Relaxed point defects in GaIn4As5 (I-4)

Each is one defect in a periodic cell, named by the atoms that it adds and removes. Nearby atoms may have rearranged, and its site needn't be the most stable one. Unless it was free, the lattice is the bulk crystal's, which may come from another functional.

One interstitial In atom (As25Ga5In21, charge +1), relaxed in r2SCAN:
51
Lattice="0 9.5103 0 -9.5103 0 0 -4.7551 4.7551 15.0572" pbc="T T T"
In -7.556 3.791 0.023
In -1.948 5.716 0.024
In -3.848 1.94 0.06
In -5.668 7.561 0.055
Ga -9.508 9.506 0.085
As -8.613 1.832 1.431
As -0.894 7.678 1.443
As -4.756 9.504 1.546
As -2.941 3.858 1.606
As -6.569 5.647 1.612
In -6.697 0.962 3.013
In -0.961 2.816 3.003
Ga -4.754 4.752 3.011
In -8.546 6.695 3.011
In -2.818 8.544 3.019
As -5.657 2.942 4.41
As -3.862 6.566 4.418
As -9.503 4.751 4.476
As -7.681 8.615 4.588
As -1.831 10.406 4.582
Ga -9.512 9.517 5.934
In -3.801 1.942 5.991
In -7.56 3.851 5.974
In -1.941 5.658 5.966
In -5.714 7.56 5.996
As -10.259 7.612 7.302
As -8.758 11.414 7.314
As -4.751 9.503 7.48
As -2.963 3.861 7.6
As -6.548 5.644 7.612
In -12.129 8.442 8.855
In -6.886 10.57 8.856
Ga -4.751 4.752 9.031
In -8.502 6.665 9.042
In -10.53 12.355 9.042
As -9.513 4.752 10.539
As -3.865 6.573 10.465
In -4.75 9.501 10.522
As -5.647 12.45 10.46
As -7.718 8.627 10.624
As -11.303 10.389 10.628
In -11.42 5.752 12.036
In -7.599 13.273 12.033
Ga -9.509 9.514 12.064
In -5.833 7.401 12.232
In -13.196 11.613 12.222
As -10.396 7.704 13.47
As -8.619 11.322 13.473
As -4.751 9.509 13.598
As -6.654 5.509 13.773
As -12.369 13.501 13.762

In in place of one As atom (As24Ga5In21, charge -2), relaxed in r2SCAN:
50
Lattice="0 9.5103 0 -9.5103 0 0 -4.7551 4.7551 15.0572" pbc="T T T"
In -3.79 1.931 0.009
In -1.953 5.643 0
In -5.694 7.619 0.006
In -8.644 1.791 1.378
As -0.893 7.618 1.367
As -4.689 9.506 1.535
As -3.004 3.862 1.631
As -6.576 5.719 1.587
In -6.668 0.992 3.019
In -0.965 2.864 3.024
Ga -4.795 4.801 3.008
In -8.549 6.718 3.023
In -2.743 8.556 2.993
As -3.845 6.601 4.43
As -5.594 2.959 4.464
As -9.527 4.802 4.561
As -7.649 8.612 4.641
As -1.825 10.424 4.642
In -7.562 3.803 5.996
In -1.941 5.741 6.043
In -5.718 7.546 6.042
Ga -9.501 9.513 6.003
In -3.778 1.938 6.057
As -10.398 7.716 7.447
As -8.612 11.337 7.423
As -4.75 9.498 7.533
As -2.926 3.87 7.638
As -6.562 5.63 7.641
Ga -4.748 4.753 9.048
In -8.545 6.693 9.03
In -12.327 8.543 9.035
In -6.689 10.467 9.007
In -10.467 12.319 9.026
As -5.668 12.45 10.42
As -9.539 4.759 10.512
As -3.856 6.573 10.46
As -7.658 8.611 10.606
As -11.308 10.384 10.609
Ga -9.473 9.5 12.018
In -3.805 11.422 11.983
In -7.613 13.3 12.008
In -11.446 5.716 12.072
In -5.713 7.56 12.076
As -10.37 7.721 13.427
As -8.614 11.32 13.449
As -4.741 9.531 13.512
As -6.61 5.601 13.597
As -12.442 13.301 13.574
Ga -4.762 14.196 14.996
In -12.3 8.577 15.054

In in place of one As atom (As24Ga5In21, charge -1, atomic moments summing to 0.6 μB), loosely relaxed in r2SCAN:
50
Lattice="0 9.5103 0 -9.5103 0 0 -4.7551 4.7551 15.0572" pbc="T T T"
In -1.946 5.638 0.002
In -8.673 1.795 1.351
As -0.926 7.64 1.36
As -4.745 9.532 1.502
As -2.952 3.831 1.635
As -6.553 5.713 1.596
Ga -4.75 4.809 3.006
In -8.568 6.715 2.991
In -2.788 8.574 2.987
In -6.61 1.054 3.086
In -10.469 2.819 3.121
As -3.848 6.614 4.426
As -5.6 3.016 4.491
As -9.53 4.819 4.558
As -7.688 8.641 4.59
As -1.868 10.402 4.671
In -7.585 3.835 6.027
In -1.95 5.753 6.049
In -5.731 7.571 6.016
Ga -9.514 9.513 6.013
In -3.801 1.939 6.089
As -8.617 11.339 7.416
As -10.39 7.711 7.451
As -4.762 9.49 7.536
As -2.933 3.878 7.635
As -6.562 5.66 7.639
In -8.541 6.697 9.044
In -12.324 8.536 9.033
In -6.695 10.47 9.005
In -10.476 12.312 9.021
Ga -4.751 4.757 9.052
As -5.658 12.436 10.425
As -9.534 4.746 10.502
As -3.854 6.572 10.462
As -7.65 8.619 10.611
As -11.311 10.38 10.606
Ga -9.467 9.51 12.005
In -3.806 11.384 12.001
In -7.613 13.28 11.993
In -11.445 5.693 12.054
In -5.708 7.562 12.072
As -10.333 7.699 13.39
As -8.605 11.311 13.451
As -6.616 5.593 13.574
As -4.714 9.479 13.569
As -12.45 13.29 13.569
In -8.526 6.689 15.047
In -12.183 8.556 15.046
In -10.46 12.356 15.042
Ga -4.786 14.187 14.96

As in place of one Ga atom (As51Ga9In40, charge +2), relaxed in r2SCAN:
100
Lattice="-9.5103 -9.5103 -6.0229 -14.2654 4.7551 -3.0114 9.5103 0 -12.0457" pbc="T T T"
In -7.552 -5.725 -18.062
In -3.834 -7.551 -18.002
In -11.403 -3.845 -18.044
As -10.42 -1.821 -16.663
As 0.895 -7.678 -16.645
As -4.75 -0.016 -16.562
As -2.947 -5.625 -16.462
As -6.581 -3.859 -16.468
As -12.445 -5.647 -16.445
As -16.097 -3.863 -16.436
In -8.556 -2.813 -15.06
In 0.951 -2.818 -15.055
In -2.814 -0.977 -15.059
In -6.721 0.922 -15.125
In -10.454 -6.689 -15.04
In -1.031 -6.689 -15.015
Ga -14.268 -4.756 -15.038
Ga -4.775 -4.748 -15.047
In -12.331 -0.97 -15.05
As 5.618 -2.948 -13.654
As -5.65 -6.579 -13.646
As 0.012 -4.767 -13.557
As -13.372 -2.944 -13.632
As -3.862 -2.941 -13.642
As -5.659 2.922 -13.635
As -19.034 -4.767 -13.532
As -9.513 -4.738 -13.545
As -7.69 -0.882 -13.457
As 1.813 -0.898 -13.459
As -11.336 0.889 -13.457
As -1.814 0.872 -13.45
In -7.568 -5.692 -12.066
In -1.939 -3.809 -12.056
In -5.714 -1.941 -12.05
Ga -9.515 0.004 -12.051
In -3.82 -7.563 -12.017
In -17.078 -5.706 -12.044
In -11.448 -3.795 -12.037
In -15.223 -1.937 -12.038
In 3.774 -1.947 -12.041
Ga 0.006 -0.012 -12.033
In -3.733 1.934 -12.008
In -7.619 3.841 -12.016
As -8.619 -7.682 -10.663
As -10.403 -1.809 -10.628
As -0.898 -1.831 -10.638
As -4.769 0.008 -10.553
As -8.607 1.814 -10.637
As 0.887 1.82 -10.637
As -14.266 0.002 -10.54
As 4.735 -0.008 -10.537
As -12.447 -5.667 -10.438
As -2.933 -5.648 -10.44
As -16.072 -3.864 -10.441
As -6.578 -3.854 -10.447
In -6.696 -8.479 -9.072
In -10.42 -6.643 -9.061
In -2.819 -0.954 -9.055
Ga -14.255 -4.751 -9.03
Ga -4.752 -4.734 -9.049
In -18.039 -2.812 -9.031
In -8.544 -2.794 -9.036
In 0.951 -2.819 -9.034
In -12.332 -0.947 -9.04
In -6.692 0.961 -9.032
In 2.798 0.965 -9.033
In -10.47 2.825 -9.044
As -15.142 -6.584 -7.63
As -5.623 -6.564 -7.627
As -13.371 -2.928 -7.625
As -3.871 -2.922 -7.629
As -5.65 2.932 -7.613
As -18.994 -4.75 -7.525
As -9.515 -4.729 -7.527
As -11.338 -8.611 -7.443
As -17.198 -0.888 -7.436
As -7.688 -0.884 -7.423
As 1.815 -0.897 -7.44
As -11.325 0.912 -7.432
As -1.822 0.893 -7.444
In -7.552 -5.678 -6.092
In -1.95 -3.803 -6.051
In -13.355 1.895 -6.055
In -11.459 -3.777 -6.027
In -15.231 -1.95 -6.028
In -5.713 -1.939 -6.014
Ga -19.029 -0.019 -6.041
Ga -9.515 0.004 -6.024
Ga -0.003 0.003 -6.045
In -3.794 1.929 -6.024
As -10.403 -1.815 -4.611
As -0.899 -1.82 -4.636
As -8.633 1.83 -4.615
As -4.757 0.007 -4.499
As -6.587 -3.875 -4.422
As -12.438 3.858 -4.433
In -2.827 -1.025 -3.049
In -6.711 0.959 -3.013
In -10.436 2.798 -2.945
As -0.002 0.002 0.001

As in place of one In atom (As51Ga10In39, charge +2), relaxed in r2SCAN:
100
Lattice="-9.5103 -9.5103 -6.0229 -14.2654 4.7551 -3.0114 9.5103 0 -12.0457" pbc="T T T"
As -9.507 -4.778 -19.569
In -3.82 -7.582 -18.066
In -7.565 -5.73 -18.062
In -11.395 -3.785 -18.061
As 0.941 -7.604 -16.712
As -10.406 -1.822 -16.631
As -4.766 0.007 -16.559
As -2.957 -5.663 -16.463
As -12.464 -5.632 -16.501
As -16.064 -3.858 -16.492
As -6.578 -3.861 -16.471
In -10.474 -6.682 -15.084
Ga -4.774 -4.754 -15.051
Ga -14.261 -4.747 -15.059
In -2.838 -0.954 -15.052
In -6.714 0.982 -15.089
In -0.979 -6.635 -15.034
In -8.531 -2.803 -15.04
In 0.889 -2.838 -15.041
In -12.326 -0.959 -15.031
As -5.653 -6.584 -13.653
As 5.599 -2.951 -13.691
As -5.639 2.979 -13.663
As -9.516 -4.749 -13.566
As -13.377 -2.94 -13.634
As -3.866 -2.944 -13.646
As -0.016 -4.753 -13.5
As -19.015 -4.712 -13.527
As -7.689 -0.862 -13.455
As 1.828 -0.927 -13.473
As -1.824 0.887 -13.456
As -11.322 0.884 -13.433
In -3.787 -7.562 -12.061
In -17.08 -5.711 -12.051
In -7.579 -5.711 -12.08
In -11.449 -3.807 -12.052
In -5.711 -1.912 -12.059
Ga -0.004 -0.023 -12.064
In -3.805 1.939 -12.058
In -7.575 3.796 -12.058
In -1.982 -3.796 -12.006
In 3.792 -1.959 -12.034
In -15.229 -1.935 -12.035
Ga -9.502 -0.003 -12.018
As -8.627 -7.685 -10.659
As -10.397 -1.851 -10.609
As -0.891 -1.827 -10.627
As -8.618 1.838 -10.618
As 0.887 1.8 -10.649
As -6.582 -3.851 -10.477
As -14.258 -0.005 -10.533
As -4.757 0.011 -10.54
As 4.749 -0.012 -10.543
As -2.986 -5.672 -10.396
As -12.435 -5.645 -10.416
As -16.105 -3.851 -10.443
In -6.753 -8.576 -9.058
In -2.809 -0.936 -9.052
In -10.465 -6.751 -9.037
Ga -14.278 -4.752 -9.029
Ga -4.8 -4.69 -9.021
In -18.055 -2.827 -8.974
In -8.495 -2.793 -9.032
In 0.964 -2.816 -9.022
In -12.318 -0.956 -9.034
In -6.687 0.985 -9.042
In 2.805 0.952 -9.049
In -10.475 2.844 -9.014
As -15.166 -6.581 -7.629
As -5.748 -6.544 -7.551
As -13.325 -2.958 -7.624
As -3.844 -2.919 -7.622
As -5.635 2.948 -7.611
As -9.413 -4.807 -7.45
As -11.357 -8.629 -7.444
As -17.162 -0.903 -7.434
As -7.698 -0.869 -7.437
As 1.818 -0.889 -7.431
As -11.326 0.902 -7.437
As -1.825 0.913 -7.445
In -5.716 -1.923 -6.082
As -7.581 -5.715 -6.032
In -11.45 -3.8 -5.961
In -1.923 -3.792 -6.027
In -15.186 -1.956 -6.008
Ga -19.006 -0.077 -6.041
Ga -9.518 0.016 -6.024
Ga -0.012 0.001 -6.044
In -13.314 1.926 -6.032
In -3.791 1.928 -6.006
As -10.417 -1.802 -4.608
As -0.893 -1.81 -4.614
As -8.613 1.821 -4.613
As -6.621 -3.944 -4.5
As -4.775 -0.028 -4.514
As -12.44 3.844 -4.433
In -2.828 -0.98 -3.032
In -6.703 0.949 -3.014
In -10.468 2.797 -3.009
Ga 0.005 0.016 -0.073

Ga in place of one As atom (As49Ga11In40, charge -2), relaxed in r2SCAN:
100
Lattice="-9.5103 -9.5103 -6.0229 -14.2654 4.7551 -3.0114 9.5103 0 -12.0457" pbc="T T T"
As -9.497 -4.76 -19.546
In -3.75 -7.564 -18.064
In -7.553 -5.719 -18.097
In -11.537 -3.736 -18.147
Ga 0.017 -9.481 -18.037
Ga 0.866 -7.72 -16.691
As -10.396 -1.828 -16.652
As -12.423 -5.641 -16.461
As -6.605 -3.853 -16.468
As -16.091 -3.837 -16.463
As -2.954 -5.634 -16.439
In -10.488 -6.707 -15.051
In -0.88 -6.72 -15.133
Ga -14.27 -4.76 -15.081
Ga 4.736 -4.751 -15.05
Ga -4.778 -4.743 -15.078
In 0.973 -2.834 -15.054
In -2.813 -0.957 -15.067
In -12.331 -0.948 -15.094
In -8.574 -2.809 -15.047
In -6.705 0.938 -15.05
As -13.372 -2.934 -13.663
As -5.66 2.906 -13.669
As -5.65 -6.569 -13.642
As -0.02 -4.748 -13.551
As -3.866 -2.934 -13.647
As 5.655 -2.937 -13.649
As -9.508 -4.77 -13.549
As -19.041 -4.75 -13.531
As 1.818 -0.889 -13.461
As -11.333 0.904 -13.47
As -1.822 0.901 -13.461
As -7.695 -0.911 -13.441
In -17.088 -5.714 -12.055
In -11.455 -3.797 -12.069
In -1.922 -3.778 -12.058
In -15.223 -1.942 -12.058
Ga -9.516 0.014 -12.054
In -7.54 3.812 -12.051
In -3.795 -7.589 -12.04
In -7.575 -5.723 -12.041
In -5.706 -1.932 -12.033
In 3.805 -1.925 -12.048
Ga -0.001 0.012 -12.05
In -3.8 1.97 -12.041
As -10.411 -1.814 -10.662
As -8.619 -7.694 -10.615
As -0.899 -1.799 -10.623
As -8.616 1.831 -10.642
As 0.9 1.827 -10.632
As -2.923 -5.641 -10.471
As -16.088 -3.857 -10.452
As -14.268 -0.001 -10.547
As -4.747 0.013 -10.535
As 4.77 0.007 -10.538
As -12.436 -5.638 -10.446
As -6.57 -3.859 -10.445
Ga -4.739 -4.769 -9.052
In -12.328 -0.976 -9.054
In -6.702 -8.55 -8.994
In -10.473 -6.688 -8.999
Ga -14.267 -4.755 -9.045
In -18.089 -2.831 -9.037
In -8.577 -2.824 -9.045
In 0.96 -2.81 -9.035
In -2.818 -0.946 -9.024
In -6.699 0.962 -9.041
In 2.824 0.96 -9.045
In -10.461 2.82 -9.026
As -15.127 -6.587 -7.624
As -5.647 -6.543 -7.63
As -13.376 -2.94 -7.623
As -3.866 -2.936 -7.634
As -5.651 2.939 -7.623
As -11.331 -8.652 -7.461
As -9.49 -4.74 -7.528
As -7.695 -0.902 -7.451
As -11.32 0.87 -7.457
As -17.216 -0.899 -7.438
As 1.823 -0.892 -7.429
As -1.811 0.891 -7.408
In -7.599 -5.805 -5.961
In -11.449 -3.823 -6.031
In -1.951 -3.806 -6.032
In -15.237 -1.941 -6.026
In -5.723 -1.942 -6.022
Ga -9.506 -0.009 -6.028
Ga 0.002 -0.006 -6.004
In -13.288 1.922 -6.033
In -3.797 1.954 -6.017
As -10.401 -1.83 -4.614
As -0.899 -1.839 -4.609
As -8.625 1.819 -4.613
As -14.27 -0.01 -4.523
As -4.773 0.011 -4.541
As -6.568 -3.854 -4.442
As -12.465 3.825 -4.436
In -2.843 -0.949 -3.036
In -6.698 0.966 -3.02
In -10.473 2.845 -3.008
